Relaxed surfaces of Sr2ZrGeO6 (I4/m)

Miller indices refer to the conventional cell with roughly a = 5.6 Å, c = 8.0 Å. A slab's termination, or an adsorbate's site, needn't be the most stable one. Unless it was free, the lattice is the bulk crystal's, which may come from another functional.

A (001) slab (3 Ge, 18 O, 6 Sr and 3 Zr atoms), relaxed in r2SCAN with the first 10 atoms held:
30
Lattice="5.5886 0 0 0 5.5886 0 0 0 25.4246" pbc="T T F"
O 2.794 2.794 11.675
O 0 0 11.849
Sr 2.794 0 11.762
Sr 0 2.794 11.762
Ge 0 0 13.75
O 4.112 1.192 13.75
O 1.192 1.476 13.75
Zr 2.794 2.794 13.75
O 4.397 4.112 13.75
O 1.476 4.397 13.75
O 0 0 7.697
O 2.794 2.794 7.841
Sr 2.794 0 7.942
Sr 0 2.794 7.942
Zr 0 0 9.75
Ge 2.794 2.794 9.724
O 1.601 1.316 9.772
O 4.273 1.601 9.772
O 1.316 3.988 9.772
O 3.988 4.273 9.772
O 0 0 15.723
Sr 2.794 0 15.848
Sr 0 2.794 15.848
O 2.794 2.794 15.784
Ge 2.794 2.794 17.589
Zr 0 0 17.716
O 1.48 1.461 17.722
O 4.128 1.48 17.722
O 1.461 4.109 17.722
O 4.109 4.128 17.722

A (110) slab (3 Ge, 18 O, 6 Sr and 3 Zr atoms), relaxed in r2SCAN with the first 10 atoms held:
30
Lattice="5.6051 0 0 -0.0329 5.605 0 0 0 25.5694" pbc="T T F"
O 1.456 1.464 11.652
Zr 0 0 11.853
O 4.134 1.463 11.853
Ge 2.786 2.803 11.853
O 1.438 4.142 11.853
O 4.116 4.141 12.054
O 2.644 2.66 13.74
Sr 2.803 0 13.829
Sr -0.016 2.803 13.829
O 0.142 0.143 13.918
O 4.262 4.287 7.737
O 4.273 1.338 7.918
Zr 2.823 2.84 7.902
O 1.313 4.281 7.918
O 1.322 1.329 8.012
Ge 5.565 5.597 8.03
Sr 2.797 0.022 9.769
Sr 0.006 2.797 9.769
O 5.44 5.472 9.826
O 2.91 2.927 9.889
O 4.245 4.27 15.628
O 4.263 1.349 15.806
Zr 2.781 2.797 15.832
O 1.324 4.271 15.806
Ge 0.01 0.01 15.855
O 1.337 1.344 16.002
Sr 5.538 2.88 17.61
Sr 2.847 5.555 17.61
O 5.445 5.477 17.724
O 2.944 2.962 17.868

A (211) slab (10 Ge, 60 O, 20 Sr and 10 Zr atoms), relaxed in r2SCAN with the first 40 atoms held:
100
Lattice="9.6893 0 0 3.1853 10.7481 0 0 0 27.3075" pbc="T T F"
Ge 3.223 1.951 11.717
Ge 4.816 7.325 11.717
O 4.003 0.314 12.287
Sr 9.68 2.926 12.314
O 5.596 5.688 12.287
Sr 11.272 8.3 12.314
O 9.011 0.349 12.455
O 4.681 2.906 12.469
O 10.604 5.723 12.455
O 6.273 8.28 12.469
Zr 6.447 3.901 12.91
Zr 8.04 9.275 12.91
O 2.29 2.079 13.364
O 8.213 4.896 13.351
O 3.883 7.454 13.364
O 9.806 10.27 13.351
O 7.298 2.114 13.532
Sr 3.214 4.876 13.506
O 8.891 7.489 13.532
Sr 4.807 10.25 13.506
Ge 8.078 0.478 14.102
Ge 9.67 5.852 14.102
Sr 4.845 1.453 14.698
O 10.45 4.215 14.672
Sr 6.437 6.827 14.698
O 12.043 9.589 14.672
O 5.769 4.25 14.839
O 7.361 9.624 14.839
O 9.535 1.433 14.853
O 11.127 6.807 14.853
Zr 1.612 2.428 15.294
Zr 3.204 7.802 15.294
O 7.144 0.607 15.749
O 3.378 3.423 15.735
O 8.737 5.981 15.749
O 4.971 8.797 15.735
O 2.463 0.642 15.916
Sr 8.068 3.404 15.89
O 4.055 6.016 15.916
Sr 9.661 8.778 15.89
O 3.596 1.663 7.239
O 5.189 7.037 7.239
Zr 5.155 1.43 8.238
Zr 6.748 6.804 8.238
O 6.764 2.612 8.403
O 8.356 7.986 8.403
Sr 1.838 2.417 8.659
Sr 3.43 7.792 8.659
O 2.628 4.824 8.761
O 4.221 10.198 8.761
O 7.253 5.029 8.928
O 8.846 10.403 8.928
Ge 8.004 3.409 9.461
Ge 9.597 8.783 9.461
O 8.92 1.832 9.788
O 10.513 7.206 9.788
O 4.25 1.89 9.994
O 9.53 4.318 9.967
Sr 4.785 4.442 9.995
O 5.843 7.264 9.994
O 11.123 9.692 9.967
Sr 6.378 9.816 9.995
Zr 1.637 5.353 10.334
Zr 3.229 10.727 10.334
O 1.824 1.01 10.927
O 3.416 6.384 10.927
O 7.124 3.442 11.029
O 8.717 8.816 11.029
Sr 6.58 0.923 11.209
O 2.454 3.586 11.203
Sr 8.172 6.298 11.209
O 4.046 8.96 11.203
Ge 4.848 4.38 16.505
Ge 6.441 9.754 16.505
O 5.796 2.778 17.014
Sr 1.723 5.313 17.013
O 7.389 8.152 17.014
Sr 3.316 10.687 17.013
O 4.718 0.002 17.189
O 0.869 2.907 17.18
O 6.311 5.376 17.189
O 2.461 8.282 17.18
Zr 6.405 0.96 17.822
Zr 7.998 6.334 17.822
O 8.365 1.674 18.244
O 3.979 4.476 18.155
O 9.957 7.048 18.244
O 5.571 9.85 18.155
Sr 3.154 1.996 18.394
Sr 4.747 7.37 18.394
O 8.619 4.356 18.55
O 10.212 9.73 18.55
Ge 9.587 2.874 18.718
Ge 11.18 8.248 18.718
Sr 6.112 3.94 19.314
Sr 7.705 9.314 19.314
O 5.414 1.55 19.431
O 7.006 6.924 19.431
O 1.113 2.482 19.823
O 2.705 7.856 19.823

A (121) slab (10 Ge, 60 O, 20 Sr and 10 Zr atoms), relaxed in r2SCAN with the first 40 atoms held:
100
Lattice="5.6051 0 0 -0.0987 18.5798 0 0 0 27.55" pbc="T T F"
Zr -0.033 8.435 11.892
Zr 2.72 17.725 11.892
O 5.463 2.355 12.469
Sr 2.803 2.522 12.488
O 1.438 7.111 12.515
O 2.612 11.645 12.469
Sr -0.049 11.811 12.488
O 4.191 16.401 12.515
O 4.116 7.195 12.697
O 1.264 16.485 12.697
Ge 2.786 5.898 13.085
Ge -0.066 15.188 13.085
O 1.456 4.602 13.472
O 4.209 13.892 13.472
O 2.961 0.152 13.701
O 4.134 4.686 13.654
Sr 2.77 9.275 13.681
O 0.109 9.442 13.701
O 1.282 13.976 13.654
Sr -0.082 18.565 13.681
Zr 0 3.362 14.277
Zr 2.753 12.652 14.277
O 1.471 2.038 14.899
O 2.644 6.572 14.853
Sr -0.016 6.739 14.873
O 4.224 11.328 14.899
O 5.398 15.862 14.853
Sr 2.737 16.029 14.873
O 4.149 2.122 15.081
O 1.297 11.412 15.081
Ge 2.819 0.826 15.469
Ge -0.033 10.116 15.469
O 4.242 8.819 15.856
O 1.39 18.109 15.856
O 1.315 8.903 16.039
O 4.068 18.193 16.039
Sr 2.803 4.203 16.065
O 0.142 4.369 16.085
Sr -0.049 13.492 16.065
O 2.895 13.659 16.085
O -0.029 7.935 7.449
O 2.997 17.239 7.539
O 2.566 2.987 7.812
Sr 0.08 3.065 7.859
Ge 0.026 6.599 8.476
Ge 2.689 15.887 8.509
O 4.509 5.236 8.551
O 1.242 14.89 8.551
Sr 2.81 0.763 8.844
O 1.548 5.76 8.808
Sr 5.451 9.936 8.847
O 0.149 0.909 8.96
O 2.956 10.022 9.019
O 4.059 14.88 8.989
Zr 2.825 4.175 9.372
Zr -0.026 13.571 9.566
O 1.399 12.215 10.048
Sr 5.498 17.033 9.963
O 4.223 2.847 10.14
O 5.348 7.39 10.089
O 2.445 16.706 10.121
Sr 2.763 7.69 10.157
O 4.169 12.247 10.231
O 1.257 3.081 10.275
Ge 2.764 10.924 10.562
Ge 0.01 1.662 10.664
O 4.297 0.334 11.107
O 1.359 9.69 11.082
O 1.394 0.516 11.292
O 2.955 5.216 11.293
Sr 2.768 14.248 11.347
O 0.114 14.505 11.281
Sr 5.576 5.004 11.362
O 4.096 9.749 11.351
Zr -0.073 16.858 16.677
Zr 2.764 7.581 16.841
Sr 2.779 10.906 17.12
Sr 0.009 1.541 17.202
O 1.276 15.394 17.23
O 2.654 1.573 17.275
O 5.429 10.845 17.271
O 4.253 6.195 17.418
O 4.027 15.668 17.4
O 1.211 6.363 17.614
Ge 0.002 4.992 17.752
Ge 2.752 14.413 17.994
O 4.345 3.701 18.283
O 2.973 8.787 18.342
O 1.586 12.943 18.404
O 1.232 3.845 18.529
Sr 5.502 8.511 18.541
O 0.1 17.764 18.49
O 4.226 13.3 18.588
Sr 2.718 17.726 18.613
Zr 2.795 2.668 18.97
Zr 0.003 11.877 18.967
Sr 0.008 15.406 19.482
O 2.509 15.363 19.541
O 2.967 1.157 20.045
O 0.066 10.379 20.07
